Relaxed crystal structures

Ce2AsON (P3m1), relaxed in r2SCAN:
{"group": "P3m1", "cell": {"a": 3.939, "c": 6.883}, "sites": [["Ce", "1a", 0, 0, 0], ["Ce", "1b", "1/3", "2/3", 0.4242], ["As", "1c", "2/3", "1/3", 0.7096], ["O", "1a", 0, 0, 0.3421], ["N", "1b", "1/3", "2/3", 0.0954]]}

Ce2ON2 (P-3m1), relaxed in r2SCAN:
{"group": "P-3m1", "cell": {"a": 3.805, "c": 5.835}, "sites": [["Ce", "2d", "1/3", "2/3", 0.251], ["N", "2d", "1/3", "2/3", 0.65], ["O", "1a", 0, 0, 0]]}

Ce2SbON (I-4m2), relaxed in r2SCAN:
{"group": "I-4m2", "cell": {"a": 3.972, "c": 12.738}, "sites": [["Ce", "4e", 0, 0, 0.3406], ["Sb", "2a", 0, 0, 0], ["O", "2c", 0, 0.5, 0.25], ["N", "2d", 0, 0.5, 0.75]]}

Ce2BiON (I-4m2), relaxed in r2SCAN:
{"group": "I-4m2", "cell": {"a": 4.006, "c": 13.285}, "sites": [["Ce", "4e", 0, 0, 0.3353], ["Bi", "2a", 0, 0, 0], ["O", "2c", 0, 0.5, 0.25], ["N", "2d", 0, 0.5, 0.75]]}

Ce3O2N2Te (P-4m2), relaxed in r2SCAN:
{"group": "P-4m2", "cell": {"a": 3.951, "c": 9.15}, "sites": [["Ce", "1a", 0, 0, 0], ["Ce", "2f", 0.5, 0.5, 0.2679], ["Te", "1d", 0, 0, 0.5], ["O", "2g", 0, 0.5, 0.1546], ["N", "2g", 0, 0.5, 0.8474]]}

Ce2AsON (I-4m2), relaxed in r2SCAN:
{"group": "I-4m2", "cell": {"a": 3.878, "c": 12.217}, "sites": [["Ce", "4e", 0, 0, 0.3482], ["As", "2a", 0, 0, 0], ["O", "2c", 0, 0.5, 0.25], ["N", "2d", 0, 0.5, 0.75]]}

Ce2SbON (P42/mmc), relaxed in r2SCAN:
{"group": "P4_2/mmc", "cell": {"a": 3.972, "c": 12.74}, "sites": [["Ce", "4i", 0, 0.5, 0.3406], ["Sb", "2c", 0, 0.5, 0], ["O", "2e", 0, 0, 0.25], ["N", "2f", 0.5, 0.5, 0.25]]}

Ce2GeO2 (I4/mmm), relaxed in r2SCAN:
{"group": "I4/mmm", "cell": {"a": 3.887, "c": 12.897}, "sites": [["Ce", "4e", 0, 0, 0.3469], ["Ge", "2a", 0, 0, 0], ["O", "4d", 0, 0.5, 0.25]]}

Ce2SbON (Cmme), relaxed in r2SCAN:
{"group": "Cmme", "cell": {"a": 5.607, "b": 12.744, "c": 5.628}, "sites": [["Ce", "8m", 0, 0.0908, 0.2578], ["Sb", "4g", 0, 0.25, 0.7501], ["O", "4a", 0.25, 0, 0], ["N", "4b", 0.25, 0, 0.5]]}
